Relaxed point defects in CuTa3O8 (C2/c)

Each is one defect in a periodic cell, named by the atoms that it adds and removes. Nearby atoms may have rearranged, and its site needn't be the most stable one. Unless it was free, the lattice is the bulk crystal's, which may come from another functional.

N in place of one O atom (Cu8NO63Ta24, charge +1), loosely relaxed in r2SCAN:
96
Lattice="0.1304 0 10.1444 -9.3946 0 5.1159 0 -11.6415 0" pbc="T T T"
O -1.055 -3.471 0.599
Ta -2.365 -10.635 1.292
Ta -2.211 -4.756 1.322
O -3.539 -9.337 1.991
O -3.407 -6.546 2.184
O -3.575 -3.764 2.211
O -3.298 -0.566 2.181
O -1.188 -10.893 2.929
O -1.293 -5.227 2.941
O -1.019 -2.026 2.896
O -1.062 -8.125 3.13
Cu -4.686 -9.882 3.766
Ta -2.21 -6.812 3.831
Ta -2.385 -1.036 3.797
Ta -7.089 -6.853 3.903
Ta -4.675 -3.853 3.858
O -8.251 -10.917 4.497
O -3.557 -2.301 4.513
O -8.199 -8.235 4.584
O -3.306 -11.093 4.684
O -3.414 -5.095 4.699
O -8.304 -2.067 4.687
O -3.52 -7.869 4.76
O -7.993 -5.3 4.822
O -6.092 -0.426 5.27
O -1.038 -9.645 5.423
O -1.289 -6.38 5.461
O -5.748 -3.756 5.492
O -1.207 -0.771 5.492
O -5.742 -9.304 5.593
O -5.876 -6.562 5.553
O -1.117 -3.517 5.673
Ta -7.156 -10.432 5.995
Ta -2.401 -10.695 6.308
Ta -4.596 -7.777 6.386
Cu -9.376 -7.596 6.445
Ta -7.05 -4.825 6.429
Ta -2.237 -4.832 6.366
Ta -0.018 -2.015 6.435
Ta -9.292 -1.913 6.395
Cu -4.866 -1.551 6.413
O -3.534 -9.385 7.059
O -8.201 -3.499 7.088
O -8.28 -9.498 7.211
O -3.368 -6.556 7.262
O -3.554 -3.799 7.303
N -7.993 -0.645 7.256
O -3.309 -0.577 7.29
O -7.952 -6.398 7.35
O -6.712 -11.576 7.552
O -1.201 -10.9 7.983
O -5.692 -7.928 8.036
O -1.252 -5.201 7.989
O -1.051 -2.047 8.033
O -1.017 -8.027 8.139
O -5.858 -5.121 8.095
O -5.763 -2.357 8.227
Ta 0.001 -9.583 8.726
Ta -9.331 -9.681 8.937
Ta -2.139 -6.706 8.949
Cu -9.28 -4.071 8.936
Ta -4.607 -3.853 8.933
Ta -2.381 -0.972 8.946
Cu -4.271 -9.518 8.987
Ta -7.005 -6.852 8.955
Ta -7.028 -1.228 9.067
O -8.173 -8.178 9.637
O -3.514 -2.283 9.649
O -8.08 -10.981 9.739
O -3.243 -11.043 9.822
O -3.461 -7.807 9.829
O -3.291 -5.051 9.801
O -8.336 -2.3 9.842
O -7.94 -5.313 9.895
O -0.958 -9.576 10.452
O -1.106 -0.712 10.548
O -5.962 -0.573 10.476
O -5.819 -6.57 10.625
O -1.178 -6.355 10.557
O -5.714 -3.784 10.579
O -5.677 -9.319 10.714
Ta -6.87 -10.599 11.365
Cu -9.267 -7.558 11.424
Ta -4.542 -7.773 11.493
Ta -7.019 -4.837 11.51
Cu -4.561 -1.779 11.457
O -8.214 -3.549 12.209
O -8.07 -0.76 12.229
O -8.219 -9.561 12.261
O -7.896 -6.424 12.439
O -5.963 -11.082 12.958
O -5.613 -7.887 13.128
O -5.804 -5.102 13.154
O -5.68 -2.335 13.213
Ta -6.868 -1.039 13.862
Cu -9.195 -4.027 14.034
